Relaxed crystal structures

GaAlS2 (C2/c), relaxed in r2SCAN+rVV10:
{"group": "C2/c", "cell": {"a": 10.19, "b": 10.142, "c": 14.581, "beta": 98.11}, "sites": [["Ga", "8f", 0.4269, 0.2167, 0.1161], ["Ga", "8f", 0.2658, 0.1109, 0.6194], ["Al", "8f", 0.3975, 0.1979, 0.8397], ["Al", "8f", 0.1424, 0.053, 0.3409], ["S", "4e", 0, 0.925, 0.25], ["S", "4e", 0, 0.4388, 0.25], ["S", "8f", 0.2275, 0.4107, 0.0691], ["S", "8f", 0.2543, 0.1839, 0.2542], ["S", "8f", 0.4481, 0.3081, 0.5646]]}

GaS (C2/c), relaxed in r2SCAN+rVV10:
{"group": "C2/c", "cell": {"a": 10.201, "b": 10.195, "c": 14.424, "beta": 98.56}, "sites": [["Ga", "8f", 0.4267, 0.2205, 0.1125], ["Ga", "8f", 0.2617, 0.1072, 0.6193], ["Ga", "8f", 0.3984, 0.1952, 0.8405], ["Ga", "8f", 0.1432, 0.0558, 0.3422], ["S", "4e", 0, 0.9248, 0.25], ["S", "4e", 0, 0.4449, 0.25], ["S", "8f", 0.2257, 0.4127, 0.0645], ["S", "8f", 0.2576, 0.1862, 0.2545], ["S", "8f", 0.4454, 0.305, 0.5601]]}

K7Ga9S16 (P1), relaxed in r2SCAN+rVV10:
{"group": "P1", "cell": {"a": 7.318, "b": 7.349, "c": 14.757, "alpha": 98.14, "beta": 97.23, "gamma": 89.97}, "sites": [["Ga", "1a", 0.155, 0.369, 0.622], ["K", "1a", 0.2769, 0.66, 0.1199], ["K", "1a", 0.3506, 0.7446, 0.3982], ["K", "1a", 0.7258, 0.3483, 0.8988], ["K", "1a", 0.6521, 0.2596, 0.6172], ["K", "1a", 0.7264, 0.8487, 0.8992], ["K", "1a", 0.8487, 0.7455, 0.3971], ["K", "1a", 0.2773, 0.1634, 0.1211], ["Ga", "1a", 0.213, 0.5874, 0.8482], ["Ga", "1a", 0.4179, 0.7882, 0.6718], ["Ga", "1a", 0.7946, 0.4235, 0.1722], ["Ga", "1a", 0.5897, 0.2255, 0.3463], ["Ga", "1a", 0.0845, 0.2237, 0.3488], ["Ga", "1a", 0.7937, 0.9286, 0.1706], ["Ga", "1a", 0.9189, 0.7884, 0.6715], ["Ga", "1a", 0.2119, 0.0817, 0.845], ["S", "1a", 0.0716, 0.9447, 0.2586], ["S", "1a", 0.9335, 0.0654, 0.7588], ["S", "1a", 0.559, 0.4575, 0.2589], ["S", "1a", 0.4446, 0.5514, 0.7576], ["S", "1a", 0.7738, 0.6484, 0.0782], ["S", "1a", 0.3619, 0.2456, 0.4401], ["S", "1a", 0.2358, 0.3599, 0.9392], ["S", "1a", 0.6444, 0.7588, 0.5777], ["S", "1a", 0.0713, 0.4566, 0.2618], ["S", "1a", 0.5574, 0.9454, 0.2565], ["S", "1a", 0.9362, 0.5507, 0.7567], ["S", "1a", 0.4473, 0.0651, 0.7593], ["S", "1a", 0.1446, 0.73, 0.5766], ["S", "1a", 0.2358, 0.8618, 0.942], ["S", "1a", 0.8603, 0.2448, 0.4434], ["S", "1a", 0.7728, 0.15, 0.0754]]}

Li7Ga9S16 (P1), relaxed in r2SCAN+rVV10:
{"group": "P1", "cell": {"a": 9.056, "b": 7.837, "c": 9.134, "alpha": 89.68, "beta": 93.21, "gamma": 88.46}, "sites": [["Ga", "1a", 0.0225, 0.624, 0.9375], ["Li", "1a", 0.5004, 0.6943, 0.4453], ["Li", "1a", 0.6484, 0.4447, 0.7689], ["Li", "1a", 0.176, 0.4549, 0.283], ["Li", "1a", 0.2581, 0.9656, 0.7058], ["Li", "1a", 0.7543, 0.9464, 0.1819], ["Li", "1a", 0.4213, 0.1984, 0.0342], ["Li", "1a", 0.9185, 0.1977, 0.5313], ["Ga", "1a", -0.0045, 0.184, 0.9571], ["Ga", "1a", 0.5001, 0.1905, 0.4629], ["Ga", "1a", 0.6858, 0.936, 0.7781], ["Ga", "1a", 0.1781, 0.9598, 0.2872], ["Ga", "1a", 0.2463, 0.4511, 0.7035], ["Ga", "1a", 0.7414, 0.4316, 0.2106], ["Ga", "1a", 0.4311, 0.7043, 0.0312], ["Ga", "1a", 0.924, 0.7027, 0.512], ["S", "1a", 0.1787, 0.1946, 0.1391], ["S", "1a", 0.6847, 0.1802, 0.6431], ["S", "1a", 0.881, 0.9245, 0.9508], ["S", "1a", 0.3595, 0.9584, 0.4708], ["S", "1a", 0.4206, 0.4621, 0.8938], ["S", "1a", 0.9332, 0.4548, 0.3821], ["S", "1a", 0.6164, 0.6862, 0.2103], ["S", "1a", 0.1242, 0.7066, 0.6738], ["S", "1a", 0.2169, 0.7228, 0.1514], ["S", "1a", 0.7078, 0.7022, 0.6316], ["S", "1a", 0.803, 0.3711, 0.9802], ["S", "1a", 0.3614, 0.4338, 0.4873], ["S", "1a", 0.4637, 0.9394, 0.8892], ["S", "1a", 0.9475, 0.9459, 0.377], ["S", "1a", 0.6, 0.1998, 0.2422], ["S", "1a", 0.1016, 0.2193, 0.7355]]}

Na7Ga9S16 (P1), relaxed in r2SCAN+rVV10:
{"group": "P1", "cell": {"a": 7.207, "b": 7.199, "c": 13.42, "alpha": 97.86, "beta": 97.63, "gamma": 89.74}, "sites": [["Ga", "1a", 0.155, 0.35, 0.615], ["Na", "1a", 0.2256, 0.6864, 0.1108], ["Na", "1a", 0.3344, 0.7933, 0.3736], ["Na", "1a", 0.6641, 0.3788, 0.876], ["Na", "1a", 0.6581, 0.3531, 0.611], ["Na", "1a", 0.6714, 0.8834, 0.8723], ["Na", "1a", 0.8264, 0.7952, 0.3702], ["Na", "1a", 0.2273, 0.1941, 0.1146], ["Ga", "1a", 0.2036, 0.6274, 0.8471], ["Ga", "1a", 0.3937, 0.8178, 0.6387], ["Ga", "1a", 0.7809, 0.4482, 0.1475], ["Ga", "1a", 0.5701, 0.2393, 0.3324], ["Ga", "1a", 0.0687, 0.245, 0.347], ["Ga", "1a", 0.779, 0.9497, 0.1382], ["Ga", "1a", 0.9009, 0.8204, 0.6499], ["Ga", "1a", 0.2014, 0.1185, 0.8387], ["S", "1a", 0.0562, 0.9661, 0.2428], ["S", "1a", 0.911, 0.1036, 0.749], ["S", "1a", 0.5359, 0.4802, 0.2385], ["S", "1a", 0.4285, 0.587, 0.7405], ["S", "1a", 0.7933, 0.6675, 0.0403], ["S", "1a", 0.3532, 0.2369, 0.4428], ["S", "1a", 0.2664, 0.3943, 0.9444], ["S", "1a", 0.6281, 0.7585, 0.5418], ["S", "1a", 0.0533, 0.4903, 0.2578], ["S", "1a", 0.5301, 0.9625, 0.2246], ["S", "1a", 0.9127, 0.6015, 0.76], ["S", "1a", 0.4253, 0.1049, 0.731], ["S", "1a", 0.1156, 0.7583, 0.5398], ["S", "1a", 0.2752, 0.9035, 0.9471], ["S", "1a", 0.8359, 0.2277, 0.4427], ["S", "1a", 0.7968, 0.1776, 0.0385]]}

NaGaS2 (C2), relaxed in r2SCAN+rVV10:
{"group": "C2", "cell": {"a": 10.179, "b": 10.195, "c": 13.349, "beta": 101.02}, "sites": [["Na", "4c", 0.0113, 0, 0.1319], ["Na", "4c", 0.0541, 0.373, 0.6317], ["Na", "4c", 0.2019, 0.6246, 0.3728], ["Na", "4c", 0.2338, 0.7485, 0.873], ["Ga", "4c", 0.0945, 0.3544, 0.8959], ["Ga", "4c", 0.1034, 0.9753, 0.405], ["Ga", "4c", 0.147, 0.7286, 0.6044], ["Ga", "4c", 0.1504, 0.601, 0.0953], ["S", "2a", 0, 0.2227, 0], ["S", "2a", 0, 0.7378, 0], ["S", "2b", 0, 0.1118, 0.5], ["S", "2b", 0, 0.5973, 0.5], ["S", "4c", 0.0255, 0.8345, 0.7049], ["S", "4c", 0.0768, 0.4603, 0.205], ["S", "4c", 0.181, 0.2076, 0.7977], ["S", "4c", 0.2175, 0.082, 0.2978], ["S", "4c", 0.2381, 0.3583, 0.4856], ["S", "4c", 0.2457, 0.9843, 0.0142]]}

Cs7Ga9S16 (P2), relaxed in r2SCAN+rVV10:
{"group": "P2", "cell": {"a": 7.196, "b": 12.214, "c": 11.071, "beta": 102.43}, "sites": [["Cs", "1a", 0, 0, 0], ["Cs", "1b", 0, 0.4957, 0.5], ["Cs", "1c", 0.5, 0.49, 0], ["Cs", "2e", 0.2436, 0.7003, 0.2377], ["Cs", "2e", 0.2603, 0.2015, 0.741], ["Ga", "1a", 0, 0.3525, 0], ["Ga", "1b", 0, 0.8681, 0.5], ["Ga", "1c", 0.5, 0.8521, 0], ["Ga", "1d", 0.5, 0.3527, 0.5], ["Ga", "1d", 0.5, 0.9248, 0.5], ["Ga", "2e", 0.2477, 0.3475, 0.2508], ["Ga", "2e", 0.2556, 0.8529, 0.7487], ["S", "2e", 0.0118, 0.9539, 0.3219], ["S", "2e", 0.0156, 0.4514, 0.8273], ["S", "2e", 0.2378, 0.2491, 0.4226], ["S", "2e", 0.2427, 0.7456, 0.9148], ["S", "2e", 0.2623, 0.249, 0.0772], ["S", "2e", 0.2727, 0.7636, 0.5657], ["S", "2e", 0.4782, 0.9506, 0.172], ["S", "2e", 0.4909, 0.4543, 0.6727]]}

Na7Ga9S16 (P1), relaxed in r2SCAN+rVV10:
{"group": "P1", "cell": {"a": 10.192, "b": 10.194, "c": 13.415, "alpha": 90.07, "beta": 101.03, "gamma": 90.13}, "sites": [["Ga", "1a", 0.2575, 0.0975, 0.615], ["Ga", "1a", 0.0156, 0.3521, 0.5992], ["Na", "1a", 0.755, 0.5954, 0.6125], ["Na", "1a", 0.5125, 0.852, 0.6055], ["Na", "1a", 0.4686, 0.2237, 0.1072], ["Na", "1a", 0.9692, 0.7217, 0.1078], ["Na", "1a", 0.5763, 0.2223, 0.3706], ["Na", "1a", 0.0772, 0.7248, 0.3715], ["Na", "1a", 0.5363, 0.8473, 0.8707], ["Na", "1a", 0.035, 0.3459, 0.8659], ["Na", "1a", 0.7902, 0.0989, 0.8672], ["Na", "1a", 0.286, 0.6003, 0.8688], ["Na", "1a", 0.8223, 0.9766, 0.3665], ["Na", "1a", 0.3206, 0.4741, 0.3664], ["Na", "1a", 0.2246, 0.975, 0.1116], ["Na", "1a", 0.7228, 0.4773, 0.1109], ["Ga", "1a", 0.4308, 0.2038, 0.8461], ["Ga", "1a", 0.927, 0.706, 0.8441], ["Ga", "1a", 0.6181, 0.2056, 0.6359], ["Ga", "1a", 0.1164, 0.705, 0.6371], ["Ga", "1a", 0.6264, 0.8265, 0.1436], ["Ga", "1a", 0.126, 0.3264, 0.1428], ["Ga", "1a", 0.4197, 0.8254, 0.3326], ["Ga", "1a", 0.9166, 0.327, 0.3284], ["Ga", "1a", 0.1708, 0.0795, 0.3407], ["Ga", "1a", 0.669, 0.5812, 0.3421], ["Ga", "1a", 0.8761, 0.0786, 0.1339], ["Ga", "1a", 0.3757, 0.578, 0.1347], ["Ga", "1a", 0.8742, 0.9532, 0.6462], ["Ga", "1a", 0.3729, 0.4505, 0.6466], ["Ga", "1a", 0.1736, 0.949, 0.8373], ["Ga", "1a", 0.6721, 0.4512, 0.8354], ["S", "1a", 0.5229, 0.4479, 0.2392], ["S", "1a", 0.023, 0.9471, 0.2378], ["S", "1a", 0.523, 0.5884, 0.7398], ["S", "1a", 0.0219, 0.0867, 0.7474], ["S", "1a", 0.5229, 0.9624, 0.2385], ["S", "1a", 0.021, 0.4642, 0.2354], ["S", "1a", 0.5215, 0.0729, 0.7388], ["S", "1a", 0.0198, 0.5739, 0.7394], ["S", "1a", 0.7408, 0.9314, 0.0364], ["S", "1a", 0.2408, 0.4316, 0.0361], ["S", "1a", 0.3068, 0.9338, 0.4393], ["S", "1a", 0.8063, 0.4345, 0.4383], ["S", "1a", 0.3445, 0.0554, 0.9424], ["S", "1a", 0.8403, 0.5591, 0.9413], ["S", "1a", 0.7063, 0.0597, 0.5388], ["S", "1a", 0.2019, 0.5552, 0.5395], ["S", "1a", 0.2852, 0.2103, 0.2517], ["S", "1a", 0.7846, 0.7111, 0.2535], ["S", "1a", 0.7582, 0.2081, 0.2214], ["S", "1a", 0.2613, 0.7072, 0.2248], ["S", "1a", 0.7678, 0.8346, 0.7528], ["S", "1a", 0.2723, 0.3362, 0.7588], ["S", "1a", 0.2783, 0.8312, 0.7287], ["S", "1a", 0.7757, 0.3358, 0.7265], ["S", "1a", 0.4461, 0.3112, 0.536], ["S", "1a", 0.9499, 0.815, 0.5361], ["S", "1a", 0.603, 0.3085, 0.9457], ["S", "1a", 0.1007, 0.8074, 0.9461], ["S", "1a", 0.5482, 0.6855, 0.4433], ["S", "1a", 0.047, 0.1884, 0.4372], ["S", "1a", 0.4975, 0.6844, 0.035], ["S", "1a", 0.9979, 0.1843, 0.034]]}

K7Ga9S16 (P1), relaxed in r2SCAN+rVV10:
{"group": "P1", "cell": {"a": 10.356, "b": 10.382, "c": 14.703, "alpha": 89.72, "beta": 100.05, "gamma": 89.79}, "sites": [["Ga", "1a", 0.262, 0.107, 0.622], ["Ga", "1a", 0.941, 0.2485, 0.6052], ["K", "1a", 0.7418, 0.5576, 0.6146], ["K", "1a", 0.4571, 0.8054, 0.6127], ["K", "1a", 0.4707, 0.1815, 0.1151], ["K", "1a", 0.9714, 0.6815, 0.1141], ["K", "1a", 0.5397, 0.1789, 0.3915], ["K", "1a", 0.0418, 0.6798, 0.3936], ["K", "1a", 0.545, 0.8045, 0.8934], ["K", "1a", 0.0443, 0.3047, 0.891], ["K", "1a", 0.7975, 0.052, 0.8931], ["K", "1a", 0.2955, 0.5536, 0.8933], ["K", "1a", 0.7896, 0.9277, 0.3916], ["K", "1a", 0.2896, 0.4323, 0.392], ["K", "1a", 0.2212, 0.9333, 0.1159], ["K", "1a", 0.7231, 0.4312, 0.1158], ["Ga", "1a", 0.4067, 0.1843, 0.8423], ["Ga", "1a", 0.9073, 0.6849, 0.8411], ["Ga", "1a", 0.6123, 0.1851, 0.6674], ["Ga", "1a", 0.1109, 0.6828, 0.6675], ["Ga", "1a", 0.6085, 0.8041, 0.1656], ["Ga", "1a", 0.1073, 0.3052, 0.1665], ["Ga", "1a", 0.404, 0.8046, 0.3413], ["Ga", "1a", 0.9047, 0.3035, 0.343], ["Ga", "1a", 0.1509, 0.0563, 0.3444], ["Ga", "1a", 0.6508, 0.5555, 0.3419], ["Ga", "1a", 0.861, 0.0576, 0.1662], ["Ga", "1a", 0.3599, 0.5579, 0.1654], ["Ga", "1a", 0.8655, 0.9268, 0.6654], ["Ga", "1a", 0.3615, 0.4336, 0.6644], ["Ga", "1a", 0.1548, 0.9314, 0.8407], ["Ga", "1a", 0.6543, 0.4316, 0.8417], ["S", "1a", 0.5052, 0.4247, 0.2532], ["S", "1a", 0.0064, 0.9251, 0.2549], ["S", "1a", 0.5094, 0.5615, 0.7512], ["S", "1a", 1.0095, 0.0633, 0.7494], ["S", "1a", 0.5062, 0.9364, 0.2527], ["S", "1a", 0.0054, 0.4369, 0.2545], ["S", "1a", 0.5069, 0.051, 0.7525], ["S", "1a", 1.0128, 0.5503, 0.758], ["S", "1a", 0.7123, 0.9313, 0.0729], ["S", "1a", 0.21, 0.4319, 0.0728], ["S", "1a", 0.3034, 0.9311, 0.4349], ["S", "1a", 0.7986, 0.4269, 0.4351], ["S", "1a", 0.3013, 0.0595, 0.9341], ["S", "1a", 0.8008, 0.5595, 0.9341], ["S", "1a", 0.7252, 0.0684, 0.5733], ["S", "1a", 0.2195, 0.5655, 0.5727], ["S", "1a", 0.2605, 0.1812, 0.2555], ["S", "1a", 0.7621, 0.6793, 0.2538], ["S", "1a", 0.7507, 0.1806, 0.2543], ["S", "1a", 0.2497, 0.6818, 0.253], ["S", "1a", 0.75, 0.8078, 0.752], ["S", "1a", 0.2502, 0.3024, 0.7487], ["S", "1a", 0.2647, 0.8053, 0.7566], ["S", "1a", 0.7653, 0.307, 0.7544], ["S", "1a", 0.4543, 0.2979, 0.5704], ["S", "1a", 0.9564, 0.7979, 0.5699], ["S", "1a", 0.5518, 0.3084, 0.937], ["S", "1a", 0.0463, 0.8163, 0.9369], ["S", "1a", 0.5516, 0.6798, 0.4377], ["S", "1a", 0.0514, 0.1805, 0.4413], ["S", "1a", 0.4606, 0.6817, 0.0696], ["S", "1a", 0.9602, 0.1827, 0.0702]]}

K13Ga19S32 (P1), relaxed in r2SCAN+rVV10:
{"group": "P1", "cell": {"a": 10.365, "b": 10.355, "c": 14.699, "alpha": 90.31, "beta": 100.54, "gamma": 89.73}, "sites": [["Ga", "1a", 0.256, 0.112, 0.624], ["Ga", "1a", 0.9255, 0.2692, 0.6132], ["Ga", "1a", 0.7721, 0.5957, 0.6241], ["K", "1a", 0.4584, 0.8013, 0.6194], ["K", "1a", 0.4707, 0.1905, 0.1218], ["K", "1a", 0.9712, 0.6897, 0.1218], ["K", "1a", 0.5443, 0.1905, 0.3989], ["K", "1a", 0.0487, 0.693, 0.3999], ["K", "1a", 0.5413, 0.8116, 0.9005], ["K", "1a", 0.0406, 0.3112, 0.898], ["K", "1a", 0.7917, 0.0614, 0.9003], ["K", "1a", 0.2904, 0.5604, 0.9007], ["K", "1a", 0.7939, 0.9405, 0.3977], ["K", "1a", 0.2973, 0.4457, 0.3989], ["K", "1a", 0.2211, 0.9428, 0.1228], ["K", "1a", 0.7236, 0.4399, 0.1232], ["Ga", "1a", 0.4053, 0.1878, 0.8484], ["Ga", "1a", 0.9046, 0.6883, 0.8484], ["Ga", "1a", 0.6064, 0.1884, 0.6732], ["Ga", "1a", 0.1087, 0.6853, 0.6728], ["Ga", "1a", 0.6114, 0.811, 0.1734], ["Ga", "1a", 0.1099, 0.3128, 0.1746], ["Ga", "1a", 0.4082, 0.815, 0.3477], ["Ga", "1a", 0.9088, 0.3143, 0.3513], ["Ga", "1a", 0.1542, 0.0663, 0.3528], ["Ga", "1a", 0.6551, 0.5654, 0.3518], ["Ga", "1a", 0.8631, 0.0657, 0.1733], ["Ga", "1a", 0.3634, 0.5649, 0.1725], ["Ga", "1a", 0.8609, 0.9337, 0.6728], ["Ga", "1a", 0.358, 0.4363, 0.6726], ["Ga", "1a", 0.1524, 0.9359, 0.8469], ["Ga", "1a", 0.6521, 0.4362, 0.8471], ["S", "1a", 0.5095, 0.4332, 0.2614], ["S", "1a", 0.0094, 0.9341, 0.2619], ["S", "1a", 0.5036, 0.566, 0.7615], ["S", "1a", 1.0059, 0.0677, 0.758], ["S", "1a", 0.5085, 0.9463, 0.2587], ["S", "1a", 0.0091, 0.4463, 0.2626], ["S", "1a", 0.5045, 0.0532, 0.7583], ["S", "1a", 1.0016, 0.553, 0.758], ["S", "1a", 0.7152, 0.9356, 0.0801], ["S", "1a", 0.2131, 0.4359, 0.0801], ["S", "1a", 0.3065, 0.9396, 0.4427], ["S", "1a", 0.804, 0.4373, 0.4457], ["S", "1a", 0.3027, 0.0621, 0.9407], ["S", "1a", 0.8024, 0.5625, 0.9408], ["S", "1a", 0.72, 0.0713, 0.5794], ["S", "1a", 0.2138, 0.5652, 0.5786], ["S", "1a", 0.2637, 0.1902, 0.2646], ["S", "1a", 0.7656, 0.688, 0.2634], ["S", "1a", 0.7534, 0.1911, 0.2607], ["S", "1a", 0.2527, 0.6916, 0.258], ["S", "1a", 0.7473, 0.8097, 0.7577], ["S", "1a", 0.2471, 0.3072, 0.7575], ["S", "1a", 0.2607, 0.8087, 0.7616], ["S", "1a", 0.7615, 0.312, 0.7585], ["S", "1a", 0.4428, 0.2956, 0.5772], ["S", "1a", 0.9441, 0.7941, 0.5771], ["S", "1a", 0.556, 0.3094, 0.9434], ["S", "1a", 0.05, 0.8156, 0.9433], ["S", "1a", 0.5546, 0.6913, 0.4453], ["S", "1a", 0.053, 0.1885, 0.4496], ["S", "1a", 0.4653, 0.685, 0.0765], ["S", "1a", 0.9629, 0.1883, 0.0774]]}

K7Ga9S16 (P-1), relaxed in r2SCAN+rVV10:
{"group": "P-1", "cell": {"a": 10.363, "b": 10.359, "c": 14.798, "alpha": 90.34, "beta": 100.47, "gamma": 89.7}, "sites": [["Ga", "2i", 0.0146, 0.8571, 0.6219], ["K", "2i", 0.4706, 0.3181, 0.6103], ["K", "2i", 0.5376, 0.8077, 0.8892], ["K", "2i", 0.0331, 0.3132, 0.8895], ["K", "2i", 0.2154, 0.9398, 0.1106], ["K", "2i", 0.7145, 0.4406, 0.1098], ["K", "2i", 0.2853, 0.9496, 0.3906], ["K", "2i", 0.8025, 0.4402, 0.3924], ["Ga", "2i", 0.1485, 0.937, 0.8414], ["Ga", "2i", 0.6466, 0.4386, 0.8378], ["Ga", "2i", 0.352, 0.9351, 0.6637], ["Ga", "2i", 0.8492, 0.436, 0.6642], ["Ga", "2i", 0.8985, 0.8141, 0.3382], ["Ga", "2i", 0.3962, 0.3173, 0.3377], ["Ga", "2i", 0.605, 0.8146, 0.1627], ["Ga", "2i", 0.1059, 0.315, 0.1633], ["S", "2i", 0.7512, 0.6838, 0.2516], ["S", "2i", 0.252, 0.1835, 0.2499], ["S", "2i", 0.7539, 0.1963, 0.2498], ["S", "2i", 0.2503, 0.6968, 0.2472], ["S", "2i", 0.9561, 0.1876, 0.0685], ["S", "2i", 0.4569, 0.687, 0.0695], ["S", "2i", 0.5471, 0.1895, 0.4302], ["S", "2i", 0.0504, 0.6921, 0.4294], ["S", "2i", 0.0065, 0.9428, 0.2509], ["S", "2i", 0.509, 0.4377, 0.2498], ["S", "2i", 0.4955, 0.9391, 0.2504], ["S", "2i", 0.9953, 0.4411, 0.2478], ["S", "2i", 0.1907, 0.047, 0.569], ["S", "2i", 0.6943, 0.5503, 0.5675], ["S", "2i", 0.2966, 0.0625, 0.9335], ["S", "2i", 0.7938, 0.564, 0.9334]]}
